Relaxed structures from a DFT study of the bcc Mo(001) / Si-terminated fluorite CoSi2(001) junction

They can include metastable forms and reference structures, such as a clean host or a free molecule. Learned potentials proposed many of the starting structures, and made any amorphous part.

The stack (Co36Mo91Si72), relaxed in r2SCAN under constraints:
199
Lattice="11.3181 0 0 0 11.3181 0 0 0 34" pbc="T T F"
Mo 9.142 0.435 6.5
Mo 4.788 1.306 6.5
Mo 0.435 2.177 6.5
Mo 7.4 3.047 6.5
Mo 3.047 3.918 6.5
Mo 10.012 4.788 6.5
Mo 5.659 5.659 6.5
Mo 1.306 6.53 6.5
Mo 8.271 7.4 6.5
Mo 3.918 8.271 6.5
Mo 10.883 9.142 6.5
Mo 6.53 10.012 6.5
Mo 2.177 10.883 6.5
Mo 0 0 8.079
Mo 6.965 0.871 8.079
Mo 2.612 1.741 8.079
Mo 9.577 2.612 8.079
Mo 5.224 3.482 8.079
Mo 0.871 4.353 8.079
Mo 7.836 5.224 8.079
Mo 3.482 6.094 8.079
Mo 10.448 6.965 8.079
Mo 6.094 7.836 8.079
Mo 1.741 8.706 8.079
Mo 8.706 9.577 8.079
Mo 4.353 10.448 8.079
Mo 9.142 0.435 9.659
Mo 4.788 1.306 9.659
Mo 0.435 2.177 9.659
Mo 7.4 3.047 9.659
Mo 3.047 3.918 9.659
Mo 10.012 4.788 9.659
Mo 5.659 5.659 9.659
Mo 1.306 6.53 9.659
Mo 8.271 7.4 9.659
Mo 3.918 8.271 9.659
Mo 10.883 9.142 9.659
Mo 6.53 10.012 9.659
Mo 2.177 10.883 9.659
Mo 0.874 4.353 11.227
Mo 1.739 8.708 11.246
Mo 6.959 0.869 11.268
Mo 2.615 1.739 11.253
Mo 9.571 2.607 11.265
Mo 5.233 3.483 11.258
Mo 7.832 5.225 11.255
Mo 3.49 6.098 11.258
Mo 10.443 6.969 11.253
Mo 6.097 7.84 11.264
Mo 8.701 9.584 11.263
Mo 4.355 10.445 11.258
Mo 11.312 11.313 11.252
Mo 9.129 0.436 12.837
Mo 4.793 1.303 12.82
Mo 0.44 2.176 12.788
Mo 7.398 3.046 12.831
Mo 3.067 3.918 12.809
Mo 10.014 4.782 12.784
Mo 5.672 5.663 12.818
Mo 1.304 6.528 12.789
Mo 8.275 7.41 12.83
Mo 3.922 8.276 12.814
Mo 10.876 9.143 12.811
Mo 6.528 10.017 12.82
Mo 2.17 10.887 12.806
Mo 0.912 4.346 14.308
Mo 6.962 0.87 14.431
Mo 2.609 1.734 14.386
Mo 9.576 2.603 14.416
Mo 5.245 3.481 14.398
Mo 7.822 5.228 14.38
Mo 3.51 6.117 14.4
Mo 10.437 6.957 14.381
Mo 6.088 7.852 14.408
Mo 1.732 8.708 14.364
Mo 8.696 9.575 14.419
Mo 4.336 10.449 14.391
Mo 11.295 11.3 14.375
Mo 10.02 4.786 15.814
Mo 0.453 2.118 15.854
Mo 1.353 6.559 15.886
Mo 6.498 10.001 15.923
Mo 4.711 1.231 15.989
Mo 7.342 3.025 16.031
Mo 3.172 3.98 15.964
Mo 5.712 5.762 15.985
Mo 3.902 8.315 16.024
Mo 10.818 9.163 15.978
Mo 2.163 10.803 15.953
Mo 9.088 0.416 16.099
Mo 8.28 7.442 16.071
Si 0.838 4.343 16.911
Si 0.019 0.025 17.213
Si 8.045 5.217 17.16
Si 1.613 8.672 17.214
Si 3.597 6.208 17.372
Si 4.53 10.362 17.441
Si 6.856 0.615 17.455
Si 6.107 7.968 17.451
Si 8.402 9.61 17.484
Si 5.934 4.252 17.834
Si 2.68 0.704 17.929
Si 8.763 2.225 17.9
Si 10.083 7.795 17.903
Si 4.236 2.502 17.995
Si 0.541 2.371 18.356
Si 2.603 4.177 18.398
Si 10.197 4.637 18.371
Si 1.109 6.364 18.366
Co 2.745 9.849 18.743
Co 10.185 10.146 18.749
Co 6.359 2.341 18.842
Co 6.777 6.173 18.759
Co 6.419 9.94 18.76
Co 2.512 2.247 19.489
Co 10.079 2.76 19.612
Co 2.965 5.967 19.605
Co 10.622 6.453 19.625
Si 6.388 0.414 20.249
Si 6.518 8.087 20.172
Si 4.591 9.861 20.228
Si 0.787 9.974 20.153
Si 8.276 10.004 20.182
Si 6.594 4.264 20.295
Si 5.031 6.145 20.251
Si 2.654 8.137 20.294
Si 10.204 0.533 20.377
Si 8.084 2.257 20.423
Si 8.439 6.189 20.371
Si 10.147 8.459 20.377
Si 2.696 0.23 20.459
Si 4.621 2.314 20.492
Si 0.673 2.428 20.796
Si 2.687 4.066 20.809
Si 10.446 4.565 20.818
Si 1.119 6.067 20.827
Co 4.579 7.972 21.601
Co 0.698 8.105 21.635
Co 0.803 0.362 21.749
Co 4.603 0.373 21.706
Co 8.244 0.413 21.692
Co 8.409 4.165 21.666
Co 4.743 4.315 21.68
Co 8.282 8.123 21.664
Co 0.911 4.26 22.199
Si 10.174 0.429 23.033
Si 8.328 6.156 23.011
Si 2.696 8.039 23.012
Si 6.433 8.008 23.046
Si 2.714 0.429 23.085
Si 6.445 0.443 23.093
Si 4.618 2.301 23.06
Si 8.332 2.302 23.078
Si 6.541 4.229 23.092
Si 4.609 6.167 23.072
Si 10.162 8.033 23.067
Si 4.579 9.845 23.055
Si 0.796 9.868 23.12
Si 8.336 9.906 23.103
Si 0.793 2.168 23.196
Si 2.968 4.218 23.206
Si 10.141 4.221 23.206
Si 0.783 6.333 23.201
Co 2.687 2.34 24.406
Co 6.46 2.34 24.406
Co 10.232 2.34 24.406
Co 2.687 6.113 24.406
Co 6.46 6.113 24.406
Co 10.232 6.113 24.406
Co 2.687 9.885 24.406
Co 6.46 9.885 24.406
Co 10.232 9.885 24.406
Si 2.687 0.453 25.729
Si 6.46 0.453 25.729
Si 10.232 0.453 25.729
Si 0.801 2.34 25.729
Si 4.573 2.34 25.729
Si 8.346 2.34 25.729
Si 2.687 4.226 25.729
Si 6.46 4.226 25.729
Si 10.232 4.226 25.729
Si 0.801 6.113 25.729
Si 4.573 6.113 25.729
Si 8.346 6.113 25.729
Si 2.687 7.999 25.729
Si 6.46 7.999 25.729
Si 10.232 7.999 25.729
Si 0.801 9.885 25.729
Si 4.573 9.885 25.729
Si 8.346 9.885 25.729
Co 0.801 0.453 27.052
Co 4.573 0.453 27.052
Co 8.346 0.453 27.052
Co 0.801 4.226 27.052
Co 4.573 4.226 27.052
Co 8.346 4.226 27.052
Co 0.801 7.999 27.052
Co 4.573 7.999 27.052
Co 8.346 7.999 27.052

The stack (Co36Mo92Si72), relaxed in r2SCAN under constraints:
200
Lattice="11.3181 0 0 0 11.3181 0 0 0 34" pbc="T T F"
Mo 9.142 0.435 6.5
Mo 4.788 1.306 6.5
Mo 0.435 2.177 6.5
Mo 7.4 3.047 6.5
Mo 3.047 3.918 6.5
Mo 10.012 4.788 6.5
Mo 5.659 5.659 6.5
Mo 1.306 6.53 6.5
Mo 8.271 7.4 6.5
Mo 3.918 8.271 6.5
Mo 10.883 9.142 6.5
Mo 6.53 10.012 6.5
Mo 2.177 10.883 6.5
Mo 0 0 8.079
Mo 6.965 0.871 8.079
Mo 2.612 1.741 8.079
Mo 9.577 2.612 8.079
Mo 5.224 3.482 8.079
Mo 0.871 4.353 8.079
Mo 7.836 5.224 8.079
Mo 3.482 6.094 8.079
Mo 10.448 6.965 8.079
Mo 6.094 7.836 8.079
Mo 1.741 8.706 8.079
Mo 8.706 9.577 8.079
Mo 4.353 10.448 8.079
Mo 9.142 0.435 9.659
Mo 4.788 1.306 9.659
Mo 0.435 2.177 9.659
Mo 7.4 3.047 9.659
Mo 3.047 3.918 9.659
Mo 10.012 4.788 9.659
Mo 5.659 5.659 9.659
Mo 1.306 6.53 9.659
Mo 8.271 7.4 9.659
Mo 3.918 8.271 9.659
Mo 10.883 9.142 9.659
Mo 6.53 10.012 9.659
Mo 2.177 10.883 9.659
Mo 0.004 0.003 11.231
Mo 6.957 0.88 11.24
Mo 2.61 1.745 11.246
Mo 9.575 2.615 11.215
Mo 10.449 6.962 11.215
Mo 6.096 7.832 11.246
Mo 1.749 8.697 11.24
Mo 8.702 9.573 11.231
Mo 4.353 10.448 11.233
Mo 5.216 3.491 11.255
Mo 0.863 4.354 11.274
Mo 7.843 5.223 11.274
Mo 3.49 6.086 11.255
Mo 9.128 0.42 12.771
Mo 4.768 1.323 12.8
Mo 0.447 2.163 12.821
Mo 7.363 3.067 12.816
Mo 3.029 3.919 12.838
Mo 5.677 5.658 12.838
Mo 1.343 6.51 12.816
Mo 8.258 7.414 12.821
Mo 3.938 8.254 12.8
Mo 10.896 9.157 12.771
Mo 6.524 10.031 12.781
Mo 2.182 10.864 12.78
Mo 10.012 4.788 12.879
Mo 9.529 2.496 14.222
Mo 10.495 7.081 14.222
Mo 4.353 10.447 14.332
Mo 6.928 0.905 14.367
Mo 2.597 1.718 14.369
Mo 5.175 3.508 14.406
Mo 3.531 6.069 14.406
Mo 6.109 7.858 14.369
Mo 1.778 8.672 14.367
Mo 8.724 9.628 14.372
Mo 11.3 11.267 14.372
Mo 0.81 4.333 14.511
Mo 7.896 5.243 14.511
Mo 6.481 10.152 15.886
Mo 2.225 10.743 15.886
Mo 9.047 0.471 16.003
Mo 4.658 1.237 15.996
Mo 0.577 1.82 16.027
Mo 7.112 2.998 16.002
Mo 2.92 3.818 16
Mo 5.784 5.758 16
Mo 1.595 6.579 16.003
Mo 8.129 7.755 16.027
Mo 4.048 8.34 15.996
Mo 10.977 9.107 16.002
Mo 9.863 3.488 16.43
Mo 10.162 6.09 16.43
Si 4.354 10.448 17.543
Si 6.535 0.888 17.596
Si 2.173 8.689 17.597
Si 2.555 1.12 17.706
Si 6.153 8.459 17.708
Si 4.628 2.923 17.75
Si 4.08 6.656 17.752
Si 8.131 10.232 17.801
Si 0.577 10.662 17.802
Si 10.164 1.377 17.99
Si 0.707 3.231 18.015
Si 8.002 6.347 18.016
Si 9.861 8.2 17.99
Si 6.435 4.541 18.051
Si 2.274 5.037 18.052
Si 8.231 2.91 18.196
Si 0.477 6.667 18.196
Si 10.013 4.788 18.445
Co 4.475 0.998 18.927
Co 4.233 8.58 18.927
Co 4.354 4.789 18.957
Co 8.24 0.871 19.091
Co 0.722 1.18 19.087
Co 7.986 8.398 19.088
Co 0.467 8.706 19.091
Co 8.095 4.708 19.569
Co 0.612 4.869 19.569
Si 2.595 1.03 20.423
Si 6.28 0.962 20.411
Si 4.395 2.851 20.404
Si 4.313 6.726 20.404
Si 6.113 8.548 20.423
Si 2.428 8.615 20.412
Si 4.354 10.448 20.36
Si 10.107 1.017 20.522
Si 9.918 8.56 20.522
Si 8.096 10.346 20.459
Si 0.612 10.55 20.459
Si 0.626 2.877 20.644
Si 2.63 4.771 20.586
Si 6.077 4.806 20.586
Si 8.082 6.7 20.645
Si 8.181 2.707 20.655
Si 0.527 6.87 20.655
Si 10.013 4.789 20.822
Co 2.575 2.877 21.836
Co 6.231 2.863 21.8
Co 2.476 6.715 21.8
Co 6.133 6.701 21.836
Co 6.21 10.425 21.777
Co 10.013 10.448 21.791
Co 2.498 10.472 21.777
Co 10.05 2.82 21.949
Co 9.976 6.757 21.949
Si 4.354 10.448 23.149
Si 8.108 10.445 23.138
Si 0.6 10.45 23.138
Si 10.017 0.948 23.215
Si 2.478 1 23.167
Si 6.238 0.984 23.15
Si 0.663 2.896 23.198
Si 4.399 2.895 23.198
Si 8.105 2.89 23.205
Si 2.482 4.801 23.168
Si 6.226 4.777 23.168
Si 10.013 4.788 23.247
Si 0.603 6.688 23.205
Si 4.308 6.682 23.199
Si 8.044 6.681 23.199
Si 2.47 8.594 23.15
Si 6.23 8.578 23.167
Si 10.009 8.63 23.215
Co 0.581 1.016 24.493
Co 4.354 1.016 24.493
Co 8.127 1.016 24.493
Co 0.581 4.789 24.493
Co 4.354 4.789 24.493
Co 8.127 4.789 24.493
Co 0.581 8.561 24.493
Co 4.354 8.561 24.493
Co 8.127 8.561 24.493
Si 2.468 1.016 25.816
Si 6.24 1.016 25.816
Si 10.013 1.016 25.816
Si 0.581 2.902 25.816
Si 4.354 2.902 25.816
Si 8.127 2.902 25.816
Si 2.468 4.789 25.816
Si 6.24 4.789 25.816
Si 10.013 4.789 25.816
Si 0.581 6.675 25.816
Si 4.354 6.675 25.816
Si 8.127 6.675 25.816
Si 2.468 8.561 25.816
Si 6.24 8.561 25.816
Si 10.013 8.561 25.816
Si 0.581 10.448 25.816
Si 4.354 10.448 25.816
Si 8.127 10.448 25.816
Co 2.468 2.902 27.139
Co 6.24 2.902 27.139
Co 10.013 2.902 27.139
Co 2.468 6.675 27.139
Co 6.24 6.675 27.139
Co 10.013 6.675 27.139
Co 2.468 10.448 27.139
Co 6.24 10.448 27.139
Co 10.013 10.448 27.139

The stack (Co36Mo90Si72), relaxed in r2SCAN under constraints:
198
Lattice="11.3181 0 0 0 11.3181 0 0 0 34" pbc="T T F"
Mo 9.142 0.435 6.5
Mo 4.788 1.306 6.5
Mo 0.435 2.177 6.5
Mo 7.4 3.047 6.5
Mo 3.047 3.918 6.5
Mo 10.012 4.788 6.5
Mo 5.659 5.659 6.5
Mo 1.306 6.53 6.5
Mo 8.271 7.4 6.5
Mo 3.918 8.271 6.5
Mo 10.883 9.142 6.5
Mo 6.53 10.012 6.5
Mo 2.177 10.883 6.5
Mo 0 0 8.079
Mo 6.965 0.871 8.079
Mo 2.612 1.741 8.079
Mo 9.577 2.612 8.079
Mo 5.224 3.482 8.079
Mo 0.871 4.353 8.079
Mo 7.836 5.224 8.079
Mo 3.482 6.094 8.079
Mo 10.448 6.965 8.079
Mo 6.094 7.836 8.079
Mo 1.741 8.706 8.079
Mo 8.706 9.577 8.079
Mo 4.353 10.448 8.079
Mo 9.142 0.435 9.659
Mo 4.788 1.306 9.659
Mo 0.435 2.177 9.659
Mo 7.4 3.047 9.659
Mo 3.047 3.918 9.659
Mo 10.012 4.788 9.659
Mo 5.659 5.659 9.659
Mo 1.306 6.53 9.659
Mo 8.271 7.4 9.659
Mo 3.918 8.271 9.659
Mo 10.883 9.142 9.659
Mo 6.53 10.012 9.659
Mo 2.177 10.883 9.659
Mo 6.967 0.875 11.226
Mo 2.6 1.742 11.225
Mo 5.215 3.488 11.225
Mo 3.477 6.092 11.247
Mo 4.352 10.451 11.225
Mo 9.585 2.617 11.252
Mo 0.854 4.353 11.258
Mo 7.828 5.238 11.254
Mo 10.45 6.959 11.271
Mo 6.097 7.834 11.25
Mo 1.74 8.682 11.256
Mo 8.723 9.576 11.257
Mo 0.004 11.313 11.252
Mo 4.778 1.314 12.733
Mo 9.152 0.447 12.787
Mo 0.423 2.16 12.811
Mo 7.376 3.08 12.791
Mo 3.006 3.907 12.827
Mo 5.646 5.67 12.789
Mo 8.298 7.413 12.847
Mo 3.919 8.242 12.803
Mo 10.913 9.133 12.849
Mo 6.554 10.01 12.77
Mo 2.19 10.875 12.797
Mo 10.003 4.787 12.866
Mo 1.289 6.497 12.86
Mo 6.974 0.913 14.299
Mo 2.593 1.74 14.342
Mo 5.116 3.508 14.332
Mo 4.402 10.421 14.307
Mo 9.538 2.63 14.377
Mo 7.791 5.286 14.397
Mo 3.45 6.036 14.396
Mo 6.132 7.866 14.37
Mo 1.809 8.641 14.408
Mo 8.773 9.633 14.408
Mo 0.018 11.272 14.371
Mo 0.826 4.256 14.45
Mo 10.451 6.961 14.45
Mo 4.777 1.307 15.74
Mo 9.069 0.628 15.929
Mo 7.182 3.068 15.868
Mo 5.501 5.631 15.884
Mo 4.125 8.327 15.947
Mo 6.557 10.195 15.852
Mo 2.366 10.858 15.866
Mo 0.464 1.948 15.958
Mo 9.701 4.809 16.071
Mo 1.279 6.211 16.064
Mo 8.312 7.694 16.066
Mo 11.196 9.077 16.07
Si 3.291 5.196 17.249
Si 1.331 3.78 17.279
Si 6.718 1.084 17.441
Si 2.818 1.551 17.401
Si 4.922 3.253 17.37
Si 4.579 10.675 17.437
Si 8.799 2.883 17.613
Si 7.161 4.858 17.571
Si 6.346 8.599 17.615
Si 2.401 9.029 17.559
Si 8.348 10.229 17.572
Si 0.773 11.015 17.632
Si 10.416 1.262 17.884
Si 4.776 6.91 17.858
Si 11.035 5.361 17.998
Si 8.881 6.368 17.997
Si 0.689 7.509 18.003
Si 9.869 8.51 18
Co 10.731 3.269 18.731
Co 3.05 3.371 18.734
Co 2.801 7.097 18.743
Co 6.801 3.01 18.768
Co 6.76 6.727 18.794
Co 6.499 10.565 18.787
Co 10.221 10.601 18.822
Co 2.744 10.892 18.774
Co 10.441 6.93 19.479
Si 2.929 1.416 20.127
Si 4.877 3.14 20.135
Si 6.628 1.18 20.155
Si 8.623 3.137 20.193
Si 1.171 3.215 20.216
Si 6.703 4.904 20.229
Si 2.92 5.13 20.182
Si 6.632 8.759 20.215
Si 2.856 8.954 20.198
Si 0.944 10.736 20.217
Si 8.397 10.674 20.242
Si 4.663 10.75 20.159
Si 10.449 1.284 20.276
Si 4.772 6.929 20.261
Si 10.511 4.865 20.396
Si 8.389 6.895 20.418
Si 1.183 6.979 20.406
Si 10.38 8.975 20.429
Co 1.024 1.305 21.515
Co 4.773 1.286 21.52
Co 8.547 1.269 21.514
Co 4.8 5.039 21.512
Co 4.745 8.828 21.507
Co 8.573 4.965 21.598
Co 1.093 5.06 21.621
Co 8.459 8.819 21.625
Co 1.008 8.897 21.605
Si 2.9 1.286 22.868
Si 6.657 1.277 22.864
Si 10.443 1.281 22.89
Si 8.545 3.106 22.922
Si 1.021 3.155 22.903
Si 4.785 3.16 22.867
Si 2.962 5.047 22.915
Si 6.661 5.038 22.899
Si 10.477 5.043 22.933
Si 4.779 6.934 22.886
Si 8.546 6.896 22.936
Si 1.016 6.971 22.935
Si 2.904 8.838 22.906
Si 6.586 8.831 22.92
Si 10.407 8.834 22.937
Si 4.772 10.717 22.861
Si 8.54 10.73 22.907
Si 1.014 10.771 22.914
Co 2.893 3.166 24.213
Co 6.666 3.166 24.213
Co 10.439 3.166 24.213
Co 2.893 6.939 24.213
Co 6.666 6.939 24.213
Co 10.439 6.939 24.213
Co 2.893 10.711 24.213
Co 6.666 10.711 24.213
Co 10.439 10.711 24.213
Si 2.893 1.279 25.536
Si 6.666 1.279 25.536
Si 10.439 1.279 25.536
Si 1.007 3.166 25.536
Si 4.78 3.166 25.536
Si 8.552 3.166 25.536
Si 2.893 5.052 25.536
Si 6.666 5.052 25.536
Si 10.439 5.052 25.536
Si 1.007 6.939 25.536
Si 4.78 6.939 25.536
Si 8.552 6.939 25.536
Si 2.893 8.825 25.536
Si 6.666 8.825 25.536
Si 10.439 8.825 25.536
Si 1.007 10.711 25.536
Si 4.78 10.711 25.536
Si 8.552 10.711 25.536
Co 1.007 1.279 26.86
Co 4.78 1.279 26.86
Co 8.552 1.279 26.86
Co 1.007 5.052 26.86
Co 4.78 5.052 26.86
Co 8.552 5.052 26.86
Co 1.007 8.825 26.86
Co 4.78 8.825 26.86
Co 8.552 8.825 26.86

The stack (Co37Mo91Si74), relaxed in r2SCAN under constraints:
202
Lattice="11.3181 0 0 0 11.3181 0 0 0 34" pbc="T T F"
Mo 9.142 0.435 6.5
Mo 4.788 1.306 6.5
Mo 0.435 2.177 6.5
Mo 7.4 3.047 6.5
Mo 3.047 3.918 6.5
Mo 10.012 4.788 6.5
Mo 5.659 5.659 6.5
Mo 1.306 6.53 6.5
Mo 8.271 7.4 6.5
Mo 3.918 8.271 6.5
Mo 10.883 9.142 6.5
Mo 6.53 10.012 6.5
Mo 2.177 10.883 6.5
Mo 0 0 8.079
Mo 6.965 0.871 8.079
Mo 2.612 1.741 8.079
Mo 9.577 2.612 8.079
Mo 5.224 3.482 8.079
Mo 0.871 4.353 8.079
Mo 7.836 5.224 8.079
Mo 3.482 6.094 8.079
Mo 10.448 6.965 8.079
Mo 6.094 7.836 8.079
Mo 1.741 8.706 8.079
Mo 8.706 9.577 8.079
Mo 4.353 10.448 8.079
Mo 9.142 0.435 9.659
Mo 4.788 1.306 9.659
Mo 0.435 2.177 9.659
Mo 7.4 3.047 9.659
Mo 3.047 3.918 9.659
Mo 10.012 4.788 9.659
Mo 5.659 5.659 9.659
Mo 1.306 6.53 9.659
Mo 8.271 7.4 9.659
Mo 3.918 8.271 9.659
Mo 10.883 9.142 9.659
Mo 6.53 10.012 9.659
Mo 2.177 10.883 9.659
Mo 2.618 1.735 11.247
Mo 9.577 2.616 11.241
Mo 5.223 3.481 11.239
Mo 0.873 4.358 11.25
Mo 7.831 5.23 11.247
Mo 10.442 6.973 11.244
Mo 6.086 7.843 11.249
Mo 8.696 9.58 11.241
Mo 6.959 0.871 11.254
Mo 3.486 6.098 11.253
Mo 1.741 8.7 11.262
Mo 4.345 10.444 11.263
Mo -0.001 11.314 11.251
Mo 9.147 0.434 12.788
Mo 4.765 1.303 12.82
Mo 0.451 2.181 12.795
Mo 7.399 3.051 12.797
Mo 3.049 3.919 12.812
Mo 10.019 4.809 12.799
Mo 5.648 5.674 12.804
Mo 1.306 6.529 12.809
Mo 8.254 7.417 12.81
Mo 3.9 8.279 12.836
Mo 10.868 9.128 12.822
Mo 6.505 10.022 12.832
Mo 2.156 10.867 12.824
Mo 5.212 3.486 14.35
Mo 0.006 0.002 14.382
Mo 6.927 0.856 14.368
Mo 2.64 1.728 14.384
Mo 9.626 2.655 14.36
Mo 0.891 4.326 14.388
Mo 7.84 5.279 14.358
Mo 3.472 6.091 14.378
Mo 10.438 6.992 14.374
Mo 6.053 7.865 14.371
Mo 1.702 8.675 14.422
Mo 8.689 9.579 14.357
Mo 4.308 10.439 14.44
Mo 9.151 0.453 15.811
Mo 0.63 2.151 15.892
Mo 7.417 3.077 15.872
Mo 10.011 4.972 15.903
Mo 1.345 6.435 15.946
Mo 4.74 1.285 16.041
Mo 3.113 3.967 16.012
Mo 5.66 5.745 15.956
Mo 8.148 7.523 15.997
Mo 2.025 10.787 15.973
Mo 3.858 8.253 16.055
Mo 10.845 9.053 16.064
Mo 6.434 9.998 16.103
Co 9.765 2.679 17.006
Si 7.077 0.948 17.106
Si 5.355 3.526 17.081
Si 7.882 5.343 17.17
Si 8.683 9.837 17.172
Si 4.061 10.343 17.358
Si 3.502 6.264 17.481
Si 1.792 8.459 17.515
Si 5.806 7.842 17.558
Si 1.761 4.491 17.948
Si 3.543 2.42 18.036
Si 0.062 6.206 18.037
Si 0.153 10.358 18.019
Si 1.822 0.765 18.082
Si 9.433 7.765 18.059
Si 9.531 0.863 18.29
Si 7.878 2.858 18.319
Si 0.142 2.585 18.373
Si 9.728 4.445 18.376
Si 5.893 5.535 18.466
Si 6.138 10.739 18.567
Co 7.464 8.779 18.831
Co 3.756 8.245 18.935
Co 3.961 4.46 18.956
Co 3.99 0.486 19.11
Co 0.049 8.253 19.061
Co 7.568 0.949 19.462
Co 7.739 4.769 19.481
Co 0.076 0.656 19.556
Co 0.262 4.488 19.588
Si 3.872 6.446 20.435
Si 5.694 8.342 20.437
Si 3.924 2.585 20.531
Si 1.979 8.267 20.464
Si 9.448 8.416 20.498
Si 7.623 6.667 20.637
Si 3.823 10.051 20.583
Si 2.076 0.677 20.681
Si 5.681 0.758 20.73
Si 2.205 4.511 20.667
Si 5.748 4.538 20.702
Si 0.128 6.496 20.676
Si 0.09 10.031 20.672
Si 7.622 10.274 20.661
Si 9.449 0.822 20.792
Si 0.107 2.576 20.847
Si 7.656 2.807 20.785
Si 9.61 4.595 20.831
Co 2.111 2.607 21.942
Co 2.063 6.428 21.906
Co 5.7 6.501 21.893
Co 9.518 6.596 21.933
Co 1.984 10.086 21.941
Co 5.707 2.668 21.97
Co 5.704 10.144 21.961
Co 9.503 10.174 21.961
Co 9.526 2.703 22.103
Si 1.985 0.706 23.288
Si 5.741 0.746 23.302
Si 9.522 0.747 23.334
Si 0.18 2.652 23.335
Si 7.592 2.663 23.342
Si 2.003 4.536 23.28
Si 5.747 4.592 23.294
Si 9.52 4.658 23.333
Si 0.126 6.446 23.272
Si 3.875 6.432 23.308
Si 7.609 6.454 23.276
Si 1.98 8.271 23.309
Si 5.748 8.309 23.317
Si 0.091 10.19 23.292
Si 3.851 10.196 23.305
Si 7.604 10.205 23.299
Si 3.891 2.662 23.355
Si 9.527 8.36 23.36
Co 0.092 0.775 24.621
Co 3.865 0.775 24.621
Co 7.637 0.775 24.621
Co 0.092 4.547 24.621
Co 3.865 4.547 24.621
Co 7.637 4.547 24.621
Co 0.092 8.32 24.621
Co 3.865 8.32 24.621
Co 7.637 8.32 24.621
Si 1.978 0.775 25.944
Si 5.751 0.775 25.944
Si 9.524 0.775 25.944
Si 0.092 2.661 25.944
Si 3.865 2.661 25.944
Si 7.637 2.661 25.944
Si 1.978 4.547 25.944
Si 5.751 4.547 25.944
Si 9.524 4.547 25.944
Si 0.092 6.434 25.944
Si 3.865 6.434 25.944
Si 7.637 6.434 25.944
Si 1.978 8.32 25.944
Si 5.751 8.32 25.944
Si 9.524 8.32 25.944
Si 0.092 10.206 25.944
Si 3.865 10.206 25.944
Si 7.637 10.206 25.944
Co 1.978 2.661 27.267
Co 5.751 2.661 27.267
Co 9.524 2.661 27.267
Co 1.978 6.434 27.267
Co 5.751 6.434 27.267
Co 9.524 6.434 27.267
Co 1.978 10.206 27.267
Co 5.751 10.206 27.267
Co 9.524 10.206 27.267
